Relaxed structures: P63/mmc Hf3Al3C5(0001) on I-42d AgGaS2(101)

11 cells of Hf3Al3C5(0001) on 3 of AgGaS2(101), with [1-100] along [010]; the film is strained by +0.0% and −2.8% in the plane and +0.9% along its normal. The learned potential PET-MAD placed the film on the substrate, for up to three pairs of terminations. DFT then relaxed up to 6 Å on each side of the interface, with the rest of the substrate held and the rest of the film rigid, and the same atoms of each slab alone.

The strained slab of P63/mmc Hf3Al3C5(0001) alone (33 Al, 55 C and 33 Hf atoms), relaxed in r2SCAN+rVV10:
121
Lattice="5.7346 0 0 -2.8673 17.7005 0 0 0 25.6" pbc="T T F"
Al 3.769 0.772 6.802
Al 0.901 2.382 6.801
Al 3.769 3.991 6.802
Al 0.902 5.6 6.802
Al 3.769 7.209 6.802
Al 0.902 8.818 6.802
Al 3.769 10.427 6.802
Al 0.901 12.037 6.802
Al -1.966 13.646 6.802
Al 0.902 15.255 6.802
Al -1.966 16.864 6.802
C -0.084 0.773 7.037
C 2.783 2.382 7.037
C -0.084 3.992 7.037
C 2.783 5.601 7.037
C -0.084 7.21 7.037
C 2.783 8.819 7.037
C -0.084 10.428 7.037
C 2.783 12.037 7.037
C -0.084 13.647 7.037
C 2.784 15.256 7.037
C -0.084 16.864 7.037
Al -0.073 0.774 9.001
Al 2.794 2.383 9.001
Al -0.073 3.992 9.001
Al 2.795 5.601 9.001
Al -0.073 7.21 9.001
Al 2.794 8.819 9.001
Al -0.073 10.429 9.001
Al 2.794 12.038 9.001
Al -0.073 13.647 9.001
Al 2.794 15.256 9.001
Al -0.073 16.865 9.001
C 3.75 0.774 9.905
C 0.883 2.383 9.905
C 3.75 3.992 9.905
C 0.883 5.601 9.905
C 3.751 7.21 9.905
C 0.883 8.819 9.905
C 3.751 10.428 9.905
C 0.883 12.038 9.905
C -1.984 13.647 9.905
C 0.883 15.256 9.905
C -1.984 16.865 9.905
Hf 1.831 0.773 11.307
Hf 4.699 2.382 11.307
Hf 1.831 3.991 11.307
Hf 4.699 5.601 11.307
Hf 1.831 7.21 11.307
Hf -1.036 8.819 11.307
Hf 1.831 10.428 11.307
Hf -1.036 12.037 11.307
Hf 1.831 13.646 11.307
Hf -1.036 15.255 11.307
Hf 1.831 16.864 11.307
C -0.071 0.773 12.609
C 2.796 2.383 12.609
C -0.071 3.992 12.609
C 2.796 5.601 12.609
C -0.071 7.21 12.609
C 2.796 8.819 12.609
C -0.071 10.428 12.609
C 2.796 12.037 12.609
C -0.071 13.647 12.609
C 2.796 15.256 12.609
C -0.071 16.865 12.609
Hf 3.756 0.773 13.977
Hf 0.888 2.382 13.977
Hf 3.756 3.991 13.977
Hf 0.888 5.6 13.977
Hf 3.756 7.209 13.977
Hf 0.888 8.819 13.977
Hf 3.756 10.428 13.977
Hf 0.888 12.037 13.977
Hf -1.979 13.646 13.977
Hf 0.888 15.255 13.977
Hf -1.979 16.864 13.977
C 1.848 0.771 15.348
C 4.716 2.38 15.348
C 1.848 3.989 15.348
C 4.716 5.599 15.348
C 1.848 7.208 15.348
C -1.019 8.817 15.348
C 1.848 10.426 15.348
C -1.019 12.035 15.348
C 1.848 13.644 15.348
C -1.019 15.253 15.348
C 1.848 16.863 15.348
Hf -0.051 0.772 16.573
Hf 2.817 2.381 16.573
Hf -0.051 3.99 16.573
Hf 2.817 5.599 16.573
Hf -0.051 7.209 16.573
Hf 2.817 8.818 16.573
Hf -0.051 10.427 16.573
Hf 2.816 12.036 16.573
Hf -0.051 13.645 16.573
Hf 2.817 15.254 16.573
Hf -0.051 16.863 16.573
C 3.747 0.771 18.204
C 0.879 2.381 18.204
C 3.747 3.99 18.204
C 0.879 5.599 18.204
C 3.747 7.208 18.204
C 0.879 8.817 18.204
C 3.747 10.426 18.204
C 0.879 12.035 18.204
C -1.988 13.645 18.204
C 0.879 15.254 18.204
C -1.988 16.863 18.204
Al 1.85 0.773 18.811
Al 4.717 2.383 18.811
Al 1.85 3.992 18.811
Al 4.717 5.601 18.811
Al 1.85 7.21 18.811
Al -1.017 8.819 18.811
Al 1.85 10.428 18.811
Al -1.017 12.037 18.811
Al 1.85 13.646 18.811
Al -1.017 15.256 18.811
Al 1.85 16.865 18.811
